Relaxed structures from a DFT study of these cases:
- the reaction Hf(CH3CN)* + CH3CN(g) → Hf(CH3CN)2* at a top Hf atom (originally bonded to already come out onto the surface, 6.3 Å from its site, and has 6 F) on fluorinated monoclinic HfO2(-111), with 18.3 F per nm²
- the reaction Hf(CH3CN)2* + 4 F* → Hf vacancy + HfF4(CH3CN)2(g) at a top Hf atom (originally bonded to already come out onto the surface, 6.3 Å from its site, and has 6 F) on fluorinated monoclinic HfO2(-111), with 18.3 F per nm²
- the reaction Hf* + 4 F* → Hf vacancy + HfF4(g) at a top Hf atom (originally bonded to already come out onto the surface, 6.3 Å from its site, and has 6 F) on fluorinated monoclinic HfO2(-111), with 18.3 F per nm²
- the reaction Hf* + 4 F* + 2 CH3CN(g) → Hf vacancy + HfF4(CH3CN)2(g) at a top Hf atom (originally bonded to already come out onto the surface, 6.3 Å from its site, and has 6 F) on fluorinated monoclinic HfO2(-111), with 18.3 F per nm²
- a top Hf atom (originally bonded to already come out onto the surface, 6.3 Å from its site, and has 6 F) carrying 1 CH3CN on fluorinated monoclinic HfO2(-111), with 18.3 F per nm²
- a top Hf atom (originally bonded to already come out onto the surface, 6.3 Å from its site, and has 6 F) carrying 2 CH3CN on fluorinated monoclinic HfO2(-111), with 18.3 F per nm²

They can include metastable forms and reference structures, such as a clean host or a free molecule. Learned potentials proposed many of the starting structures, and made any amorphous part.

A slab (C4F48H6Hf36N2O48), relaxed in r2SCAN+rVV10 with the first 48 atoms held:
144
Lattice="11.8704 0 0 -4.9449 11.0328 0 0 0 30" pbc="T T F"
F 9.338 1.95 6.002
F 3.736 5.632 6
F -1.868 9.308 6
F 6.496 1.331 6.55
F 0.893 5.012 6.549
F 7.156 8.689 6.55
F 2.478 2.904 6.79
F 8.741 6.584 6.793
F 3.136 10.257 6.793
F -0.059 2.375 6.91
F 6.208 6.051 6.912
F 0.603 9.726 6.913
F 7.902 3.656 7.112
F 2.297 7.333 7.113
F -3.308 11.009 7.113
F 10.588 0.273 7.436
F 4.982 3.952 7.436
F -0.624 7.63 7.437
O 4.238 0.622 7.831
Hf 9.644 2.478 7.787
O -1.368 4.301 7.831
Hf 4.039 6.155 7.787
O 4.898 7.978 7.832
Hf -1.566 9.832 7.787
Hf 6.326 0.195 8.047
Hf 0.721 3.875 8.045
Hf 6.986 7.552 8.046
Hf 3.796 2.488 8.232
Hf -1.809 6.166 8.234
Hf 4.457 9.844 8.233
F 8.348 0.873 8.5
F 2.743 4.551 8.499
F -2.862 8.229 8.502
Hf 0.484 0.349 8.714
Hf 6.749 4.027 8.713
Hf 1.143 7.705 8.713
F 1.806 2.053 8.871
O 5.873 2.157 8.941
F 8.072 5.729 8.873
O 0.267 5.835 8.941
F 2.467 9.407 8.875
O 6.533 9.512 8.942
O -0.677 2.062 9.205
O 5.588 5.74 9.205
O -0.017 9.419 9.206
O 8.494 3.226 9.455
O 2.889 6.904 9.455
O -2.716 10.583 9.456
O 3.786 2.924 10.18
O -1.797 6.537 10.177
O 4.484 10.276 10.155
O 6.555 0.212 10.46
O 0.973 3.848 10.497
O 7.289 7.567 10.475
O 0.224 0.235 10.788
O 6.471 3.947 10.815
O 0.864 7.609 10.817
Hf 5.438 2.002 11.107
Hf -0.074 5.622 11.095
Hf 6.167 9.317 11.09
O 4.873 7.775 11.177
O 4.174 0.431 11.312
Hf -0.329 2.23 11.308
Hf 5.973 6.002 11.284
Hf 0.358 9.678 11.32
O 9.559 1.691 11.488
Hf 8.516 3.506 11.514
O -1.352 4.04 11.475
O 4.043 5.368 11.542
Hf 2.929 7.152 11.501
Hf -2.701 10.841 11.535
Hf 8.32 0.109 11.636
O -1.583 9.057 11.566
Hf -2.849 7.471 11.702
Hf 2.742 3.805 11.769
O 8.041 5.556 11.982
O 2.405 9.233 11.961
O 1.73 1.895 12.051
O 7.171 1.925 12.295
O 1.672 5.587 12.312
O -3.979 9.276 12.37
O -1.143 6.534 12.597
O 5.11 10.193 12.607
O 4.417 2.881 12.699
O -0.422 1.411 13.316
O 6.041 6.359 13.328
O 0.501 10.088 13.381
O 3.412 7.536 13.507
O 8.542 3.664 13.608
O -2.413 10.969 13.706
O 8.076 0.074 13.754
O -3.168 7.265 13.832
O 2.271 3.601 13.937
F 0.886 7.46 13.93
Hf 7.719 5.457 14.109
Hf 2.264 9.171 14.078
Hf 1.381 1.694 14.179
F 6.255 3.809 14.326
F -0.009 4.938 14.259
Hf 10.261 0.028 14.404
Hf 7.583 2.029 14.409
F 6.315 8.738 14.545
F 5.509 1.427 14.575
Hf -1.127 6.765 14.553
Hf 4.257 3.354 14.723
Hf -3.402 9.173 14.679
O 3.962 5.317 14.805
Hf 1.879 5.609 14.805
O -1.359 8.717 14.834
Hf 4.879 7.144 14.955
O 9.456 1.688 15.136
Hf -0.638 10.641 15.114
F -4.58 10.889 15.083
F 4.063 9.333 15.194
F 3.202 1.672 15.376
F 9.397 5.508 15.435
F 6.593 5.995 15.7
F 1.102 9.489 15.72
F 0.519 2.339 15.761
F 2.659 7.304 15.761
F 7.33 0.723 16.124
F 0.236 6.509 16.054
F -2.453 10.409 16.133
F 7.874 3.11 16.245
F 8.142 8.201 16.291
F 2.015 4.59 16.409
F 4.949 3.268 16.524
F 5.318 11.021 16.61
F 4.766 0.194 16.893
F 4.967 7.49 16.851
Hf 8.968 1.504 17.164
H 1.671 8.199 17.998
F 10.146 2.528 18.224
H 3.312 7.582 18.271
N 3.516 10.675 18.374
H 4.19 1.637 18.547
C 3.09 9.613 18.491
N 7.246 2.071 18.562
C 2.56 8.289 18.627
C 6.135 2.202 18.826
H 4.418 3.35 18.94
C 4.75 2.338 19.17
H 2.3 8.096 19.668
H 4.604 2.113 20.227

A slab (C4F48H6Hf36N2O48), relaxed in r2SCAN+rVV10 with the first 48 atoms held:
144
Lattice="11.8704 0 0 -4.9449 11.0328 0 0 0 30" pbc="T T F"
F 9.338 1.95 6.002
F 3.736 5.632 6
F -1.868 9.308 6
F 6.496 1.331 6.55
F 0.893 5.012 6.549
F 7.156 8.689 6.55
F 2.478 2.904 6.79
F 8.741 6.584 6.793
F 3.136 10.257 6.793
F -0.059 2.375 6.91
F 6.208 6.051 6.912
F 0.603 9.726 6.913
F 7.902 3.656 7.112
F 2.297 7.333 7.113
F -3.308 11.009 7.113
F 10.588 0.273 7.436
F 4.982 3.952 7.436
F -0.624 7.63 7.437
O 4.238 0.622 7.831
Hf 9.644 2.478 7.787
O -1.368 4.301 7.831
Hf 4.039 6.155 7.787
O 4.898 7.978 7.832
Hf -1.566 9.832 7.787
Hf 6.326 0.195 8.047
Hf 0.721 3.875 8.045
Hf 6.986 7.552 8.046
Hf 3.796 2.488 8.232
Hf -1.809 6.166 8.234
Hf 4.457 9.844 8.233
F 8.348 0.873 8.5
F 2.743 4.551 8.499
F -2.862 8.229 8.502
Hf 0.484 0.349 8.714
Hf 6.749 4.027 8.713
Hf 1.143 7.705 8.713
F 1.806 2.053 8.871
O 5.873 2.157 8.941
F 8.072 5.729 8.873
O 0.267 5.835 8.941
F 2.467 9.407 8.875
O 6.533 9.512 8.942
O -0.677 2.062 9.205
O 5.588 5.74 9.205
O -0.017 9.419 9.206
O 8.494 3.226 9.455
O 2.889 6.904 9.455
O -2.716 10.583 9.456
O 3.786 2.924 10.18
O -1.797 6.537 10.177
O 4.484 10.276 10.155
O 6.555 0.212 10.46
O 0.973 3.848 10.497
O 7.289 7.567 10.475
O 0.224 0.235 10.788
O 6.471 3.947 10.815
O 0.864 7.609 10.817
Hf 5.437 2.002 11.108
Hf -0.074 5.622 11.095
Hf 6.168 9.317 11.091
O 4.872 7.775 11.177
O 4.174 0.431 11.311
Hf -0.329 2.23 11.308
Hf 5.973 6.003 11.284
Hf 0.358 9.678 11.32
O 9.559 1.691 11.488
Hf 8.515 3.506 11.514
O -1.352 4.04 11.475
O 4.043 5.368 11.542
Hf 2.929 7.152 11.501
Hf -2.7 10.841 11.535
Hf 8.32 0.109 11.636
O -1.583 9.057 11.566
Hf -2.849 7.471 11.702
Hf 2.742 3.805 11.769
O 8.041 5.556 11.982
O 2.405 9.233 11.96
O 1.73 1.894 12.05
O 7.171 1.925 12.295
O 1.672 5.587 12.312
O -3.978 9.276 12.369
O -1.143 6.534 12.597
O 5.11 10.192 12.607
O 4.418 2.881 12.7
O -0.422 1.412 13.315
O 6.041 6.359 13.328
O 0.502 10.089 13.381
O 3.411 7.535 13.507
O 8.54 3.664 13.608
O -2.412 10.969 13.706
O 8.076 0.073 13.754
O -3.168 7.265 13.832
O 2.271 3.601 13.936
F 0.885 7.461 13.929
Hf 7.718 5.457 14.109
Hf 2.264 9.171 14.077
Hf 1.382 1.695 14.179
F 6.255 3.809 14.329
F -0.009 4.939 14.258
Hf 10.262 0.029 14.403
Hf 7.583 2.029 14.41
F 6.316 8.736 14.547
F 5.509 1.427 14.576
Hf -1.127 6.765 14.554
Hf 4.256 3.354 14.724
Hf -3.402 9.173 14.68
O 3.963 5.317 14.805
Hf 1.88 5.611 14.803
O -1.359 8.717 14.833
Hf 4.879 7.145 14.956
O 9.456 1.689 15.136
Hf -0.639 10.641 15.113
F -4.579 10.889 15.081
F 4.064 9.332 15.193
F 3.202 1.672 15.377
F 9.397 5.508 15.435
F 6.593 5.997 15.699
F 1.103 9.488 15.719
F 0.518 2.338 15.759
F 2.658 7.304 15.761
F 7.331 0.721 16.123
F 0.235 6.51 16.054
F -2.453 10.409 16.133
F 7.873 3.109 16.247
F 8.144 8.2 16.292
F 2.013 4.59 16.405
F 4.947 3.268 16.527
F 5.321 11.022 16.608
F 4.767 0.192 16.892
F 4.964 7.488 16.852
Hf 8.97 1.503 17.164
H 1.651 8.221 17.988
F 10.145 2.531 18.223
H 3.284 7.581 18.261
N 3.522 10.673 18.373
C 3.086 9.615 18.487
H 4.193 1.605 18.57
N 7.247 2.061 18.564
C 2.54 8.297 18.618
C 6.137 2.187 18.831
H 4.413 3.326 18.929
C 4.751 2.321 19.177
H 2.277 8.103 19.658
H 4.611 2.116 20.239

A slab (C4F48H6Hf36N2O48), relaxed in r2SCAN+rVV10 with the first 48 atoms held:
144
Lattice="11.8704 0 0 -4.9449 11.0328 0 0 0 30" pbc="T T F"
F 9.338 1.95 6.002
F 3.736 5.632 6
F -1.868 9.308 6
F 6.496 1.331 6.55
F 0.893 5.012 6.549
F 7.156 8.689 6.55
F 2.478 2.904 6.79
F 8.741 6.584 6.793
F 3.136 10.257 6.793
F -0.059 2.375 6.91
F 6.208 6.051 6.912
F 0.603 9.726 6.913
F 7.902 3.656 7.112
F 2.297 7.333 7.113
F -3.308 11.009 7.113
F 10.588 0.273 7.436
F 4.982 3.952 7.436
F -0.624 7.63 7.437
O 4.238 0.622 7.831
Hf 9.644 2.478 7.787
O -1.368 4.301 7.831
Hf 4.039 6.155 7.787
O 4.898 7.978 7.832
Hf -1.566 9.832 7.787
Hf 6.326 0.195 8.047
Hf 0.721 3.875 8.045
Hf 6.986 7.552 8.046
Hf 3.796 2.488 8.232
Hf -1.809 6.166 8.234
Hf 4.457 9.844 8.233
F 8.348 0.873 8.5
F 2.743 4.551 8.499
F -2.862 8.229 8.502
Hf 0.484 0.349 8.714
Hf 6.749 4.027 8.713
Hf 1.143 7.705 8.713
F 1.806 2.053 8.871
O 5.873 2.157 8.941
F 8.072 5.729 8.873
O 0.267 5.835 8.941
F 2.467 9.407 8.875
O 6.533 9.512 8.942
O -0.677 2.062 9.205
O 5.588 5.74 9.205
O -0.017 9.419 9.206
O 8.494 3.226 9.455
O 2.889 6.904 9.455
O -2.716 10.583 9.456
O 3.808 2.924 10.186
O -1.786 6.569 10.171
O 4.468 10.253 10.174
O 6.586 0.214 10.475
O 1.003 3.874 10.522
O 7.272 7.572 10.465
O 0.224 0.242 10.808
O 6.477 3.929 10.826
O 0.868 7.6 10.82
Hf 5.471 1.994 11.121
Hf -0.076 5.637 11.106
Hf 6.163 9.331 11.092
O 4.879 7.781 11.246
O 4.201 0.422 11.298
Hf -0.301 2.297 11.284
Hf 5.972 5.996 11.288
Hf 0.362 9.672 11.305
O -1.393 4.092 11.352
O 9.563 1.689 11.465
Hf 8.524 3.488 11.525
O 4.035 5.371 11.523
Hf 2.93 7.15 11.524
O -1.586 9.037 11.547
Hf -2.677 10.823 11.501
Hf 8.34 0.115 11.685
Hf -2.86 7.456 11.691
Hf 2.768 3.803 11.776
O 1.854 1.831 11.978
O 8.016 5.563 11.979
O 2.377 9.222 11.984
O 7.182 1.873 12.371
O 1.677 5.586 12.357
O -3.998 9.246 12.373
O -1.169 6.528 12.619
O 4.463 2.902 12.724
O 5.155 10.263 12.654
O -0.326 2.118 13.236
O 5.965 6.234 13.363
O 0.397 9.995 13.382
O 8.528 3.676 13.61
O 3.414 7.578 13.563
O -2.416 10.947 13.658
O -3.225 7.255 13.827
O 3.049 10.977 13.829
O 2.257 3.543 13.934
Hf 1.342 1.695 14.035
F 0.832 7.391 13.989
Hf 7.681 5.429 14.114
Hf 2.114 9.101 14.102
F -0.103 4.884 14.265
Hf 7.67 1.971 14.522
F 5.445 1.331 14.58
F 6.312 3.683 14.583
Hf -1.187 6.757 14.578
F 6.088 8.695 14.59
Hf -3.503 9.173 14.603
Hf 5.004 10.641 14.606
F -4.776 10.912 14.563
Hf 4.261 3.243 14.755
O 9.649 1.552 14.86
O 3.886 5.187 14.859
Hf 1.776 5.466 14.876
O -1.475 8.708 14.907
Hf 4.781 6.976 15.034
Hf -0.752 10.623 15.097
F 3.103 1.654 15.396
F 9.324 5.555 15.469
F 3.779 9.268 15.487
F 6.561 5.935 15.733
F 0.999 9.518 15.743
F 0.286 2.146 15.783
F 2.604 7.093 15.818
F -2.718 10.494 16.039
F 0.163 6.42 16.073
F 7.34 0.92 16.163
F 8.436 3.155 16.203
F 7.927 8.278 16.23
F 1.856 4.341 16.418
F 10.471 0.055 16.621
F 4.829 3.147 16.618
Hf 10.264 2.218 16.72
F 4.528 0.101 16.933
F 4.935 7.43 16.879
F -1.093 3.989 17.126
H 2.994 0.978 18.162
H 2.905 2.747 18.244
N -0.023 1.756 18.335
H 5.865 2.138 18.264
N 8.916 1.765 18.439
H 6.108 0.418 18.545
C 1.111 1.774 18.522
C 7.799 1.593 18.658
C 2.534 1.82 18.688
C 6.402 1.412 18.886
H 2.789 1.787 19.748
H 6.169 1.553 19.942

A slab (C4F48H6Hf36N2O48), relaxed in r2SCAN+rVV10 with the first 48 atoms held:
144
Lattice="11.8704 0 0 -4.9449 11.0328 0 0 0 30" pbc="T T F"
F 9.338 1.95 6.002
F 3.736 5.632 6
F -1.868 9.308 6
F 6.496 1.331 6.55
F 0.893 5.012 6.549
F 7.156 8.689 6.55
F 2.478 2.904 6.79
F 8.741 6.584 6.793
F 3.136 10.257 6.793
F -0.059 2.375 6.91
F 6.208 6.051 6.912
F 0.603 9.726 6.913
F 7.902 3.656 7.112
F 2.297 7.333 7.113
F -3.308 11.009 7.113
F 10.588 0.273 7.436
F 4.982 3.952 7.436
F -0.624 7.63 7.437
O 4.238 0.622 7.831
Hf 9.644 2.478 7.787
O -1.368 4.301 7.831
Hf 4.039 6.155 7.787
O 4.898 7.978 7.832
Hf -1.566 9.832 7.787
Hf 6.326 0.195 8.047
Hf 0.721 3.875 8.045
Hf 6.986 7.552 8.046
Hf 3.796 2.488 8.232
Hf -1.809 6.166 8.234
Hf 4.457 9.844 8.233
F 8.348 0.873 8.5
F 2.743 4.551 8.499
F -2.862 8.229 8.502
Hf 0.484 0.349 8.714
Hf 6.749 4.027 8.713
Hf 1.143 7.705 8.713
F 1.806 2.053 8.871
O 5.873 2.157 8.941
F 8.072 5.729 8.873
O 0.267 5.835 8.941
F 2.467 9.407 8.875
O 6.533 9.512 8.942
O -0.677 2.062 9.205
O 5.588 5.74 9.205
O -0.017 9.419 9.206
O 8.494 3.226 9.455
O 2.889 6.904 9.455
O -2.716 10.583 9.456
O 3.797 2.935 10.17
O -1.803 6.543 10.181
O 4.477 10.276 10.161
O 6.568 0.212 10.472
O 0.977 3.854 10.482
O 7.29 7.561 10.489
O 0.223 0.231 10.79
O 6.47 3.948 10.819
O 0.873 7.622 10.817
Hf 5.447 1.996 11.112
Hf -0.081 5.628 11.09
Hf 6.169 9.313 11.085
O 4.875 7.773 11.195
O 4.172 0.417 11.264
Hf -0.336 2.24 11.292
Hf 5.99 6 11.325
Hf 0.358 9.679 11.317
O -1.349 4.046 11.444
O 9.565 1.691 11.472
Hf 8.51 3.515 11.507
Hf 2.935 7.153 11.496
Hf -2.693 10.83 11.522
O 4.059 5.363 11.585
O -1.582 9.05 11.582
Hf 8.322 0.13 11.661
Hf 2.742 3.804 11.743
Hf -2.859 7.452 11.736
O 1.714 1.902 12.032
O 8.04 5.541 12.028
O 2.426 9.244 11.978
O 7.185 1.929 12.314
O 1.667 5.597 12.299
O -3.976 9.275 12.379
O -1.14 6.538 12.6
O 5.104 10.197 12.605
O 4.352 2.785 12.669
O -0.433 1.447 13.325
O 6.103 6.445 13.355
O 0.52 10.134 13.372
O 3.358 7.474 13.519
O 8.665 3.639 13.566
O -2.396 10.994 13.683
O 8.128 0.134 13.845
O 2.301 3.64 13.916
F 6.189 3.893 13.93
O -3.157 7.262 13.884
F 0.87 7.52 13.907
Hf 1.414 1.722 14.128
Hf 2.266 9.177 14.067
Hf 7.74 5.391 14.221
F 0.022 4.987 14.269
Hf 10.291 0.027 14.378
Hf 7.658 2.139 14.462
F 6.322 8.853 14.549
F 5.619 1.484 14.616
Hf -1.116 6.802 14.557
Hf 4.304 3.402 14.668
Hf 1.922 5.683 14.742
Hf -3.382 9.201 14.676
O 3.991 5.357 14.819
O -1.336 8.768 14.849
Hf 4.908 7.183 14.944
F 4.063 9.287 15.122
Hf -0.619 10.702 15.097
F -4.529 10.967 15.065
F 3.249 1.7 15.316
O 9.531 1.719 15.305
F -2.409 5.533 15.47
F 0.599 2.407 15.742
F 6.571 6.064 15.727
F 1.195 9.657 15.724
F 7.648 3.712 15.781
F 2.619 7.369 15.764
F 0.241 6.582 16.05
F -2.447 10.472 16.126
F 8.122 8.287 16.311
F 2.002 4.67 16.374
F 7.413 1.202 16.453
F 4.974 3.303 16.456
F 5.374 10.737 16.514
F 4.946 7.554 16.841
F 4.743 0.232 16.885
Hf 9.276 1.34 17.255
H 2.533 1.174 17.826
H 2.144 2.914 17.785
H 1.587 8.254 17.94
N -0.561 1.466 18.239
H 3.224 7.618 18.205
C 0.569 1.686 18.271
C 1.971 1.974 18.317
F 8.97 2.883 18.298
N 3.471 10.687 18.434
C 3.015 9.631 18.501
C 2.468 8.314 18.582
H 2.296 2.067 19.353
H 2.202 8.086 19.614

A slab (C4F48H6Hf36N2O48), relaxed in r2SCAN+rVV10 with the first 48 atoms held:
144
Lattice="11.8704 0 0 -4.9449 11.0328 0 0 0 30" pbc="T T F"
F 9.338 1.95 6.002
F 3.736 5.632 6
F -1.868 9.308 6
F 6.496 1.331 6.55
F 0.893 5.012 6.549
F 7.156 8.689 6.55
F 2.478 2.904 6.79
F 8.741 6.584 6.793
F 3.136 10.257 6.793
F -0.059 2.375 6.91
F 6.208 6.051 6.912
F 0.603 9.726 6.913
F 7.902 3.656 7.112
F 2.297 7.333 7.113
F -3.308 11.009 7.113
F 10.588 0.273 7.436
F 4.982 3.952 7.436
F -0.624 7.63 7.437
O 4.238 0.622 7.831
Hf 9.644 2.478 7.787
O -1.368 4.301 7.831
Hf 4.039 6.155 7.787
O 4.898 7.978 7.832
Hf -1.566 9.832 7.787
Hf 6.326 0.195 8.047
Hf 0.721 3.875 8.045
Hf 6.986 7.552 8.046
Hf 3.796 2.488 8.232
Hf -1.809 6.166 8.234
Hf 4.457 9.844 8.233
F 8.348 0.873 8.5
F 2.743 4.551 8.499
F -2.862 8.229 8.502
Hf 0.484 0.349 8.714
Hf 6.749 4.027 8.713
Hf 1.143 7.705 8.713
F 1.806 2.053 8.871
O 5.873 2.157 8.941
F 8.072 5.729 8.873
O 0.267 5.835 8.941
F 2.467 9.407 8.875
O 6.533 9.512 8.942
O -0.677 2.062 9.205
O 5.588 5.74 9.205
O -0.017 9.419 9.206
O 8.494 3.226 9.455
O 2.889 6.904 9.455
O -2.716 10.583 9.456
O 3.788 2.916 10.188
O -1.796 6.562 10.175
O 4.482 10.296 10.166
O 6.589 0.209 10.475
O 1 3.85 10.506
O 7.275 7.557 10.48
O 0.213 0.256 10.806
O 6.481 3.943 10.812
O 0.871 7.616 10.816
Hf 5.463 1.999 11.106
Hf -0.072 5.643 11.107
Hf 6.152 9.319 11.086
O 4.867 7.774 11.195
O 4.196 0.42 11.261
Hf -0.272 2.301 11.253
O -1.372 4.082 11.331
Hf 5.967 5.991 11.283
Hf 0.363 9.679 11.298
Hf 8.542 3.497 11.518
O 4.038 5.356 11.547
Hf 2.921 7.133 11.504
O -1.582 9.038 11.539
Hf -2.677 10.846 11.5
O 9.648 1.693 11.584
Hf 8.35 0.126 11.699
Hf -2.848 7.459 11.715
Hf 2.761 3.788 11.828
O 8.013 5.535 12.015
O 2.412 9.241 11.97
O 1.744 1.832 12.063
O 7.225 1.914 12.283
O 1.665 5.587 12.29
O -3.971 9.261 12.322
O -1.157 6.54 12.631
O 5.098 10.19 12.643
O 4.455 2.84 12.699
F -0.262 2.458 13.344
O 5.961 6.307 13.343
O 0.438 9.998 13.366
O 3.406 7.53 13.522
O 8.717 3.653 13.63
O -2.288 10.901 13.607
O 8.045 0.036 13.892
O -3.224 7.312 13.861
O 2.328 3.618 13.977
F 0.874 7.422 14.044
Hf 7.659 5.377 14.109
Hf 2.177 9.141 14.055
Hf 1.451 1.629 14.23
O 0.202 0.001 14.293
F -0.048 4.959 14.303
Hf 7.686 2.103 14.449
O 6.419 3.765 14.497
F 6.202 8.679 14.457
Hf -3.5 9.324 14.479
Hf -1.189 6.794 14.6
Hf 5.202 10.68 14.591
F 5.668 1.295 14.658
Hf 4.476 3.34 14.745
O 3.962 5.255 14.944
Hf 4.807 7.049 14.935
F 9.732 1.566 14.955
Hf 1.826 5.477 14.968
O -1.474 8.743 14.986
Hf -0.674 10.624 15.101
F 3.333 1.629 15.202
F 3.902 9.202 15.314
F 9.316 5.534 15.477
F 6.61 6.123 15.725
F 1.146 9.631 15.726
F 0.711 2.196 15.897
F 2.712 7.139 15.865
F -2.741 10.656 15.939
F 0.137 6.48 16.122
F 7.827 8.541 16.321
F 7.644 2.09 16.365
F 5.783 10.281 16.545
F 1.87 4.516 16.583
F 4.725 3.167 16.661
F 5.192 7.796 16.828
F 4.532 0.088 16.933
H 3.163 1.5 17.985
H 1.872 2.727 17.958
H 6.214 3.612 18.043
Hf 6.594 8.887 18.039
H 7.948 3.891 18.283
C 1.282 0.793 18.429
N -4.417 10.959 18.391
C 2.25 1.847 18.48
N 6.556 6.659 18.632
C 6.954 4.107 18.678
C 6.732 5.525 18.667
F -3.689 8.587 19.052
F 5.251 9.263 19.309
H 2.472 2.088 19.52
H 6.885 3.728 19.698

A slab (C4F48H6Hf36N2O48), relaxed in r2SCAN+rVV10 with the first 48 atoms held:
144
Lattice="11.8704 0 0 -4.9449 11.0328 0 0 0 30" pbc="T T F"
F 9.338 1.95 6.002
F 3.736 5.632 6
F -1.868 9.308 6
F 6.496 1.331 6.55
F 0.893 5.012 6.549
F 7.156 8.689 6.55
F 2.478 2.904 6.79
F 8.741 6.584 6.793
F 3.136 10.257 6.793
F -0.059 2.375 6.91
F 6.208 6.051 6.912
F 0.603 9.726 6.913
F 7.902 3.656 7.112
F 2.297 7.333 7.113
F -3.308 11.009 7.113
F 10.588 0.273 7.436
F 4.982 3.952 7.436
F -0.624 7.63 7.437
O 4.238 0.622 7.831
Hf 9.644 2.478 7.787
O -1.368 4.301 7.831
Hf 4.039 6.155 7.787
O 4.898 7.978 7.832
Hf -1.566 9.832 7.787
Hf 6.326 0.195 8.047
Hf 0.721 3.875 8.045
Hf 6.986 7.552 8.046
Hf 3.796 2.488 8.232
Hf -1.809 6.166 8.234
Hf 4.457 9.844 8.233
F 8.348 0.873 8.5
F 2.743 4.551 8.499
F -2.862 8.229 8.502
Hf 0.484 0.349 8.714
Hf 6.749 4.027 8.713
Hf 1.143 7.705 8.713
F 1.806 2.053 8.871
O 5.873 2.157 8.941
F 8.072 5.729 8.873
O 0.267 5.835 8.941
F 2.467 9.407 8.875
O 6.533 9.512 8.942
O -0.677 2.062 9.205
O 5.588 5.74 9.205
O -0.017 9.419 9.206
O 8.494 3.226 9.455
O 2.889 6.904 9.455
O -2.716 10.583 9.456
O 3.793 2.91 10.182
O -1.796 6.569 10.182
O 4.484 10.296 10.165
O 6.598 0.199 10.477
O 1.007 3.873 10.52
O 7.268 7.558 10.493
O 0.208 0.255 10.805
O 6.48 3.946 10.812
O 0.879 7.614 10.824
Hf 5.475 1.992 11.101
Hf -0.099 5.66 11.137
Hf 6.16 9.319 11.086
O 4.201 0.418 11.249
O 4.853 7.782 11.218
Hf -0.267 2.308 11.252
O -1.379 4.084 11.307
Hf 5.968 5.997 11.289
Hf 0.362 9.678 11.298
Hf 8.543 3.501 11.517
O 4.022 5.359 11.543
Hf 2.923 7.137 11.498
O -1.578 9.043 11.54
Hf -2.676 10.853 11.5
O 9.66 1.692 11.605
Hf 8.359 0.125 11.698
Hf -2.827 7.456 11.747
Hf 2.771 3.769 11.805
O 1.739 1.835 12.042
O 8.01 5.538 12.011
O 2.426 9.232 11.991
O 7.232 1.909 12.276
O -3.963 9.266 12.32
O 1.646 5.591 12.362
O 5.085 10.172 12.638
O 4.473 2.829 12.681
O -1.15 6.54 12.67
F -0.22 2.574 13.335
O 5.959 6.346 13.334
O 0.431 9.991 13.363
O 8.719 3.66 13.613
O 3.275 7.414 13.578
O -2.292 10.948 13.594
O 8.045 0.04 13.896
O 2.378 3.621 13.927
O -3.252 7.321 13.885
Hf 7.643 5.382 14.097
Hf 2.153 9.158 14.063
O 0.18 0.048 14.225
Hf 1.447 1.659 14.233
F 0.828 7.45 14.265
Hf 7.697 2.11 14.44
O 6.432 3.76 14.49
F -0.023 5.106 14.516
F 6.202 8.701 14.456
Hf -3.517 9.359 14.464
Hf 5.199 10.703 14.576
F 5.663 1.301 14.651
Hf 4.496 3.326 14.738
Hf 1.983 5.581 14.689
Hf -1.263 6.82 14.729
F 9.748 1.596 14.911
O 4.059 5.247 14.892
O -1.53 8.817 14.943
Hf 4.828 7.074 14.982
Hf -0.699 10.654 15.105
F 3.322 1.652 15.221
F 3.919 9.179 15.265
F 9.216 5.495 15.495
F 6.585 6.129 15.728
F 1.16 9.723 15.728
F 0.695 2.222 15.889
F 2.813 7.094 15.925
F -2.817 10.732 15.907
F 7.83 8.578 16.319
F 7.661 2.059 16.353
F 1.807 4.705 16.365
F -0.406 6.792 16.45
F 5.784 10.329 16.52
F 4.756 3.175 16.654
F 5.235 7.851 16.846
F 4.452 0.068 16.95
H 1.776 2.888 17.915
H 6.345 3.722 17.949
H 3.098 1.695 17.973
Hf 6.636 8.979 18.049
H 8.087 4.013 18.145
N 0.504 0.052 18.365
C 1.231 0.941 18.401
C 2.17 2.023 18.451
C 7.102 4.205 18.574
C 6.867 5.621 18.615
N 6.676 6.753 18.616
F -3.652 8.748 19.08
F 5.272 9.317 19.304
H 2.374 2.28 19.491
H 7.066 3.792 19.582
